Relaxed structures from a DFT study of interstitial C at the 30° Shockley partial in Si (Fd-3m)

They can include metastable forms and reference structures, such as a clean host or a free molecule. Learned potentials proposed many of the starting structures, and made any amorphous part.

The defect in the dipole's cell (CSi576), relaxed in r2SCAN:
577
Lattice="20.5541 -18.8822 0.9265 19.5229 18.8822 -0.7957 0 0 15.3992" pbc="T T T"
Si 11.995 9.061 -0.35
Si 27.57 9.822 -0.258
Si 14.241 12.274 -0.255
Si 16.5 5.894 -0.164
Si 25.386 6.668 -0.173
Si 25.365 9.018 -0.181
Si 14.224 9.88 -0.245
Si 21.02 2.74 -0.054
Si 16.55 3.536 -0.095
Si 23.229 3.528 -0.077
Si 23.176 5.881 -0.127
Si 18.727 6.67 -0.129
Si 18.709 9.027 -0.142
Si 20.934 9.807 -0.134
Si 20.944 12.164 -0.101
Si 23.163 12.95 -0.125
Si 16.511 12.971 -0.116
Si 23.2 15.306 -0.055
Si 16.642 15.321 0.03
Si 18.861 16.115 0.027
Si 12.38 -0.409 0.138
Si 14.551 0.392 0.061
Si 21.118 0.386 0.052
Si 25.758 -2.747 0.225
Si 12.421 -2.777 0.266
Si 10.289 -6.035 0.442
Si 10.284 -3.726 0.441
Si 30.376 -3.425 0.392
Si 30.331 -5.813 0.473
Si 8.05 -6.728 0.561
Si 5.883 -2.772 0.678
Si 32.642 -2.692 0.896
Si 5.957 -0.391 0.856
Si 3.794 0.411 0.954
Si 39.578 -0.398 1.1
Si 37.396 0.42 1.168
Si 4.068 2.767 1.17
Si 6.336 3.533 1.244
Si 6.38 5.899 1.315
Si 32.85 -0.352 1.354
Si 33.118 3.643 1.489
Si 33.133 5.973 1.512
Si 8.629 6.655 1.507
Si 28.703 6.715 1.619
Si 28.69 9.053 1.639
Si 10.879 9.854 1.555
Si 9.189 -0.623 1.721
Si 10.952 2.7 1.674
Si 30.914 2.884 1.673
Si 13.174 3.525 1.75
Si 13.136 5.891 1.661
Si 26.508 5.894 1.74
Si 15.363 6.692 1.733
Si 15.349 9.064 1.698
Si 17.681 2.742 1.849
Si 24.352 2.743 1.848
Si 26.552 3.54 1.788
Si 19.845 5.881 1.804
Si 22.063 6.663 1.798
Si 22.042 9.016 1.787
Si 17.591 9.814 1.778
Si 24.258 9.799 1.753
Si 24.258 12.148 1.781
Si 17.609 12.172 1.811
Si 19.843 12.954 1.835
Si 28.847 -0.37 1.939
Si 24.478 0.39 1.929
Si 19.898 3.527 1.859
Si 19.925 15.309 1.936
Si 22.14 16.107 1.907
Si 15.595 -0.399 2.035
Si 22.272 -0.4 1.967
Si 11.249 0.372 2.034
Si 17.801 0.391 1.993
Si 17.982 -16.097 2.13
Si 20.205 -15.309 2.098
Si 20.175 -3.534 2.102
Si 15.72 -2.753 2.122
Si 22.392 -2.752 2.1
Si 20.248 -12.954 2.162
Si 22.476 -12.173 2.171
Si 15.827 -12.148 2.223
Si 15.823 -9.802 2.24
Si 22.49 -9.814 2.194
Si 18.039 -9.021 2.197
Si 24.722 -9.035 2.234
Si 18.014 -6.67 2.179
Si 24.711 -6.673 2.207
Si 13.569 -5.905 2.246
Si 20.23 -5.888 2.163
Si 13.524 -3.552 2.192
Si 26.914 -3.521 2.186
Si 29.146 -2.7 2.248
Si 26.943 -5.883 2.276
Si 9.173 -2.883 2.333
Si 30.904 0.627 2.292
Si 29.205 -9.843 2.384
Si 11.388 -9.065 2.36
Si 11.375 -6.727 2.378
Si 31.459 -6.645 2.431
Si 6.946 -5.957 2.506
Si 33.708 -5.887 2.637
Si 6.965 -3.618 2.554
Si 7.261 0.366 2.704
Si 33.77 -3.53 2.784
Si 36.038 -2.763 2.854
Si 2.73 -0.405 2.878
Si 0.544 0.404 2.941
Si 36.303 -0.407 3.074
Si 34.137 0.393 3.201
Si 7.479 2.707 3.152
Si 34.206 2.774 3.351
Si 9.749 3.435 3.531
Si 9.754 5.827 3.466
Si 32.026 6.728 3.453
Si 11.995 9.032 3.508
Si 29.794 3.721 3.561
Si 29.788 6.029 3.559
Si 11.989 6.651 3.561
Si 14.235 9.813 3.629
Si 27.585 9.807 3.593
Si 14.258 12.181 3.645
Si 14.318 2.739 3.716
Si 27.656 2.77 3.716
Si 16.544 3.527 3.749
Si 16.496 5.885 3.672
Si 23.184 5.882 3.72
Si 18.723 6.665 3.719
Si 25.395 6.673 3.673
Si 18.71 9.022 3.704
Si 25.371 9.023 3.668
Si 20.935 9.805 3.715
Si 20.95 12.162 3.746
Si 23.173 12.949 3.723
Si 16.5 12.955 3.741
Si 27.698 0.402 3.832
Si 21.026 2.743 3.793
Si 23.235 3.529 3.769
Si 16.56 15.314 3.85
Si 23.232 15.306 3.8
Si 18.953 -0.393 3.91
Si 25.525 -0.397 3.901
Si 14.438 0.389 3.942
Si 21.158 0.391 3.888
Si 18.8 16.107 3.862
Si 21.285 -16.11 4.016
Si 23.526 -15.319 4.032
Si 16.84 -3.538 4.046
Si 23.521 -3.541 4.044
Si 19.045 -2.748 4.012
Si 12.226 -0.427 4.045
Si 16.89 -15.305 4.075
Si 16.921 -12.951 4.13
Si 23.58 -12.96 4.099
Si 19.14 -12.168 4.096
Si 19.146 -9.813 4.118
Si 21.369 -9.031 4.115
Si 21.347 -6.675 4.095
Si 16.899 -5.89 4.104
Si 23.572 -5.897 4.114
Si 12.416 -2.773 4.124
Si 25.743 -2.745 4.071
Si 25.821 -12.185 4.157
Si 25.845 -9.818 4.173
Si 14.713 -9.026 4.175
Si 14.691 -6.678 4.161
Si 28.092 -6.657 4.227
Si 30.348 -3.448 4.249
Si 12.507 -9.826 4.262
Si 28.085 -9.037 4.282
Si 10.246 -5.915 4.3
Si 30.332 -5.836 4.317
Si 10.227 -3.554 4.305
Si 8.048 -6.728 4.414
Si 5.931 -2.794 4.527
Si 6.138 -0.431 4.645
Si 32.628 -2.726 4.677
Si 30.936 0.615 4.743
Si 3.932 0.391 4.761
Si 39.5 -0.407 4.981
Si 4.088 2.755 5.012
Si 32.983 -0.402 5.087
Si 37.307 0.397 5.058
Si 6.349 3.519 5.079
Si 6.386 5.886 5.156
Si 33.135 3.611 5.295
Si 33.141 5.949 5.349
Si 30.932 2.867 5.394
Si 8.631 6.644 5.352
Si 10.874 9.836 5.405
Si 10.922 2.679 5.539
Si 13.128 5.865 5.516
Si 28.699 6.719 5.522
Si 15.37 8.993 5.548
Si 28.689 9.056 5.517
Si 13.158 3.499 5.606
Si 26.54 3.549 5.637
Si 26.5 5.9 5.598
Si 15.369 6.64 5.586
Si 22.064 6.662 5.644
Si 22.04 9.014 5.636
Si 17.594 9.799 5.626
Si 24.256 9.794 5.604
Si 24.253 12.142 5.636
Si 28.979 -0.354 5.689
Si 24.343 2.747 5.704
Si 17.683 2.751 5.697
Si 19.9 3.528 5.707
Si 19.846 5.882 5.652
Si 17.618 12.159 5.657
Si 19.847 12.949 5.679
Si 22.128 16.105 5.739
Si 15.63 -0.397 5.84
Si 22.242 -0.4 5.843
Si 17.825 0.397 5.814
Si 24.439 0.394 5.82
Si 19.899 15.307 5.765
Si 20.156 -3.537 5.947
Si 22.365 -2.754 5.939
Si 17.957 -16.116 5.983
Si 20.185 -15.318 5.954
Si 20.236 -12.961 6.015
Si 22.466 -12.175 6.024
Si 22.483 -9.816 6.044
Si 18.036 -9.026 6.048
Si 18.008 -6.673 6.032
Si 20.223 -5.891 6.012
Si 13.533 -3.554 6.042
Si 26.901 -3.515 6.03
Si 15.729 -2.752 5.966
Si 11.089 0.348 5.986
Si 15.826 -12.154 6.069
Si 15.821 -9.806 6.09
Si 24.717 -9.036 6.084
Si 24.706 -6.673 6.054
Si 13.575 -5.906 6.09
Si 26.939 -5.882 6.118
Si 29.137 -2.693 6.085
Si 29.199 -9.856 6.232
Si 11.387 -9.065 6.19
Si 11.379 -6.729 6.182
Si 31.444 -6.665 6.281
Si 9.15 -2.875 6.313
Si 6.94 -5.963 6.362
Si 6.953 -3.625 6.436
Si 33.691 -5.911 6.489
Si 33.73 -3.54 6.598
Si 35.994 -2.769 6.707
Si 2.78 -0.407 6.671
Si 0.585 0.394 6.747
Si 7.095 0.392 6.658
Si 9.145 -0.622 6.966
Si 36.153 -0.406 6.967
Si 7.45 2.722 7.023
Si 33.943 0.404 7.111
Si 34.156 2.77 7.208
Si 9.744 5.824 7.32
Si 32.032 6.711 7.296
Si 9.733 3.438 7.388
Si 29.853 3.535 7.402
Si 29.833 5.899 7.403
Si 11.983 6.64 7.412
Si 11.992 9.015 7.354
Si 27.569 9.821 7.446
Si 14.287 12.098 7.443
Si 16.502 5.889 7.538
Si 25.384 6.669 7.528
Si 25.364 9.017 7.521
Si 14.247 9.753 7.454
Si 27.84 0.425 7.626
Si 14.331 2.739 7.567
Si 21.018 2.741 7.646
Si 27.656 2.769 7.556
Si 16.552 3.533 7.607
Si 23.227 3.53 7.624
Si 23.174 5.882 7.574
Si 18.728 6.667 7.572
Si 18.71 9.023 7.558
Si 20.934 9.804 7.566
Si 20.944 12.161 7.599
Si 16.504 12.939 7.582
Si 23.163 12.947 7.574
Si 23.201 15.304 7.646
Si 25.625 -0.393 7.718
Si 16.549 15.301 7.693
Si 18.797 16.1 7.704
Si 12.381 -0.409 7.839
Si 18.91 -0.395 7.772
Si 14.552 0.392 7.762
Si 21.115 0.387 7.75
Si 21.289 -16.119 7.857
Si 16.859 -15.327 7.928
Si 23.529 -15.327 7.871
Si 23.579 -12.968 7.942
Si 19.128 -12.179 7.947
Si 21.341 -6.68 7.943
Si 16.836 -3.536 7.9
Si 23.484 -3.541 7.876
Si 19.043 -2.749 7.868
Si 25.691 -2.748 7.887
Si 16.906 -12.967 7.981
Si 25.821 -12.199 8.001
Si 19.139 -9.821 7.968
Si 25.837 -9.831 8.019
Si 14.706 -9.033 8.025
Si 21.362 -9.037 7.965
Si 14.68 -6.683 8.013
Si 16.89 -5.891 7.957
Si 23.564 -5.899 7.959
Si 12.425 -2.776 7.968
Si 12.494 -9.823 8.109
Si 28.075 -9.05 8.128
Si 28.07 -6.67 8.072
Si 10.289 -6.034 8.144
Si 10.288 -3.726 8.144
Si 30.297 -3.464 8.084
Si 30.306 -5.853 8.16
Si 8.051 -6.729 8.264
Si 5.884 -2.774 8.379
Si 32.565 -2.732 8.501
Si 5.956 -0.393 8.557
Si 3.791 0.407 8.653
Si 39.544 -0.413 8.792
Si 37.347 0.382 8.862
Si 4.065 2.761 8.87
Si 6.332 3.526 8.944
Si 6.372 5.888 9.014
Si 32.842 -0.412 9.066
Si 33.115 3.588 9.178
Si 33.134 5.932 9.204
Si 8.621 6.637 9.206
Si 28.704 6.71 9.323
Si 28.691 9.05 9.342
Si 10.864 9.814 9.251
Si 9.189 -0.623 9.421
Si 10.951 2.696 9.377
Si 30.907 2.843 9.372
Si 13.137 5.883 9.369
Si 26.507 5.894 9.442
Si 15.369 6.671 9.449
Si 15.359 9.033 9.424
Si 24.35 2.744 9.548
Si 13.175 3.519 9.454
Si 26.55 3.541 9.491
Si 19.844 5.881 9.506
Si 22.062 6.663 9.5
Si 22.041 9.016 9.489
Si 17.593 9.809 9.48
Si 24.257 9.798 9.455
Si 24.258 12.147 9.481
Si 17.612 12.169 9.514
Si 19.842 12.953 9.533
Si 28.817 -0.367 9.633
Si 24.471 0.391 9.628
Si 17.68 2.746 9.555
Si 19.898 3.527 9.562
Si 19.896 15.309 9.614
Si 22.12 16.107 9.593
Si 15.596 -0.398 9.737
Si 22.267 -0.401 9.666
Si 11.249 0.37 9.736
Si 17.801 0.393 9.697
Si 17.959 -16.128 9.825
Si 20.185 -15.327 9.795
Si 20.169 -3.536 9.803
Si 26.783 -3.549 9.838
Si 15.724 -2.752 9.825
Si 22.384 -2.754 9.8
Si 28.963 -2.719 9.841
Si 20.234 -12.97 9.86
Si 15.819 -12.163 9.92
Si 22.463 -12.187 9.87
Si 15.819 -9.812 9.938
Si 22.475 -9.828 9.892
Si 24.705 -9.052 9.931
Si 18.034 -9.029 9.896
Si 18.011 -6.675 9.878
Si 24.682 -6.693 9.901
Si 13.57 -5.905 9.947
Si 20.227 -5.891 9.862
Si 13.528 -3.551 9.894
Si 26.905 -5.907 9.962
Si 9.173 -2.882 10.034
Si 30.9 0.579 10.009
Si 29.188 -9.867 10.081
Si 11.388 -9.066 10.06
Si 11.376 -6.728 10.079
Si 31.425 -6.695 10.111
Si 6.945 -5.957 10.207
Si 33.711 -6.065 10.269
Si 33.785 -3.746 10.268
Si 6.966 -3.618 10.254
Si 7.261 0.366 10.403
Si 35.992 -2.796 10.561
Si 2.72 -0.406 10.572
Si 0.528 0.396 10.63
Si 36.267 -0.432 10.785
Si 7.48 2.708 10.852
Si 34.099 0.334 10.969
Si 34.194 2.731 11.055
Si 32.03 6.713 11.143
Si 9.75 3.437 11.233
Si 9.755 5.829 11.168
Si 11.993 9.039 11.212
Si 29.803 3.696 11.264
Si 29.794 6.009 11.257
Si 11.989 6.656 11.265
Si 14.231 9.828 11.338
Si 27.585 9.808 11.293
Si 14.318 2.739 11.421
Si 27.656 2.765 11.417
Si 16.495 5.888 11.392
Si 23.185 5.881 11.422
Si 18.723 6.667 11.423
Si 25.396 6.672 11.375
Si 18.709 9.024 11.408
Si 25.371 9.022 11.369
Si 20.934 9.808 11.416
Si 14.252 12.202 11.354
Si 20.949 12.165 11.447
Si 16.501 12.96 11.442
Si 23.172 12.951 11.422
Si 27.688 0.398 11.537
Si 21.028 2.742 11.495
Si 16.544 3.53 11.46
Si 23.236 3.527 11.473
Si 23.222 15.309 11.489
Si 18.955 -0.395 11.612
Si 25.516 -0.401 11.599
Si 14.439 0.389 11.644
Si 21.159 0.389 11.591
Si 16.559 15.319 11.557
Si 18.798 16.111 11.55
Si 21.276 -16.118 11.711
Si 23.517 -15.326 11.729
Si 16.846 -3.539 11.749
Si 23.51 -3.544 11.749
Si 19.052 -2.749 11.719
Si 12.227 -0.426 11.747
Si 16.873 -15.323 11.769
Si 16.913 -12.965 11.827
Si 23.571 -12.968 11.798
Si 19.133 -12.177 11.794
Si 19.141 -9.819 11.818
Si 21.364 -9.037 11.816
Si 21.343 -6.68 11.796
Si 16.9 -5.892 11.805
Si 23.567 -5.901 11.817
Si 30.042 -3.519 11.79
Si 12.416 -2.773 11.824
Si 25.727 -2.749 11.778
Si 25.812 -12.197 11.857
Si 25.827 -9.834 11.871
Si 14.712 -9.03 11.873
Si 14.691 -6.68 11.86
Si 28.042 -6.693 11.917
Si 32.299 -3.066 11.866
Si 12.509 -9.837 11.956
Si 28.065 -9.063 11.978
Si 10.246 -5.915 11.999
Si 30.272 -5.889 11.986
Si 10.227 -3.554 12.005
Si 8.048 -6.728 12.114
Si 5.923 -2.791 12.22
Si 6.137 -0.428 12.343
Si 3.93 0.394 12.455
Si 30.963 0.571 12.464
Si 39.5 -0.404 12.68
Si 4.088 2.759 12.709
Si 37.31 0.401 12.753
Si 6.351 3.525 12.778
Si 6.391 5.895 12.856
Si 33.021 -0.383 12.988
Si 33.14 3.609 12.994
Si 33.14 5.948 13.045
Si 30.944 2.839 13.097
Si 8.637 6.661 13.052
Si 10.882 9.889 13.096
C 32.971 -2.184 13.21
Si 10.924 2.684 13.241
Si 13.128 5.876 13.221
Si 28.702 6.715 13.216
Si 28.691 9.053 13.212
Si 13.159 3.507 13.308
Si 26.546 3.543 13.342
Si 26.504 5.896 13.298
Si 15.361 6.671 13.298
Si 22.064 6.663 13.345
Si 15.355 9.037 13.27
Si 22.04 9.016 13.336
Si 17.592 9.81 13.329
Si 24.256 9.796 13.303
Si 24.253 12.145 13.335
Si 28.98 -0.358 13.383
Si 17.685 2.747 13.401
Si 24.347 2.743 13.406
Si 19.901 3.528 13.408
Si 19.847 5.882 13.353
Si 17.616 12.169 13.361
Si 19.847 12.956 13.38
Si 22.131 16.11 13.433
Si 15.632 -0.399 13.541
Si 22.247 -0.402 13.547
Si 17.827 0.394 13.517
Si 24.444 0.388 13.525
Si 19.904 15.314 13.458
Si 20.185 -15.315 13.65
Si 17.958 -16.11 13.676
Si 20.237 -12.958 13.713
Si 22.466 -12.173 13.723
Si 22.485 -9.814 13.745
Si 18.037 -9.025 13.748
Si 18.011 -6.673 13.732
Si 20.227 -5.891 13.716
Si 13.533 -3.555 13.742
Si 20.169 -3.537 13.656
Si 26.919 -3.51 13.733
Si 15.729 -2.753 13.666
Si 22.384 -2.755 13.657
Si 11.089 0.351 13.686
Si 15.827 -12.155 13.765
Si 15.822 -9.807 13.788
Si 24.718 -9.034 13.786
Si 24.709 -6.671 13.757
Si 13.575 -5.908 13.789
Si 26.942 -5.879 13.824
Si 29.162 -2.691 13.789
Si 29.209 -9.833 13.932
Si 11.389 -9.068 13.884
Si 11.379 -6.732 13.878
Si 31.45 -6.592 13.967
Si 9.145 -2.873 14.01
Si 6.939 -5.96 14.061
Si 33.675 -5.712 14.128
Si 6.947 -3.622 14.131
Si 33.858 -3.278 14.37
Si 2.787 -0.403 14.369
Si 0.596 0.403 14.442
Si 7.094 0.397 14.356
Si 36.129 -2.724 14.471
Si 9.143 -0.62 14.664
Si 36.196 -0.359 14.692
Si 7.452 2.729 14.722
Si 34.012 0.534 14.881
Si 34.187 2.865 14.934
Si 9.751 5.843 15.019
Si 32.032 6.717 14.991
Si 9.736 3.451 15.087
Si 29.859 3.538 15.094
Si 29.835 5.901 15.098
Si 11.987 6.673 15.109
Si 27.854 0.414 15.331
Si 14.331 2.74 15.265
Si 27.667 2.761 15.258
Si 25.639 -0.397 15.423
Si 18.914 -0.399 15.472
Si 21.294 -16.11 15.554
Si 16.893 -15.287 15.63
Si 23.534 -15.32 15.569
Si 23.585 -12.96 15.641
Si 19.143 -12.16 15.647
Si 21.354 -6.671 15.646
Si 16.837 -3.537 15.6
Si 23.531 -3.534 15.595
Si 19.045 -2.751 15.569
Si 16.923 -12.938 15.681
Si 25.828 -12.188 15.701
Si 19.15 -9.807 15.669
Si 25.849 -9.818 15.719
Si 14.707 -9.033 15.723
Si 21.373 -9.026 15.667
Si 14.681 -6.683 15.712
Si 16.891 -5.891 15.656
Si 23.579 -5.891 15.667
Si 12.494 -9.819 15.806
Si 28.088 -9.03 15.83
Si 28.095 -6.648 15.777
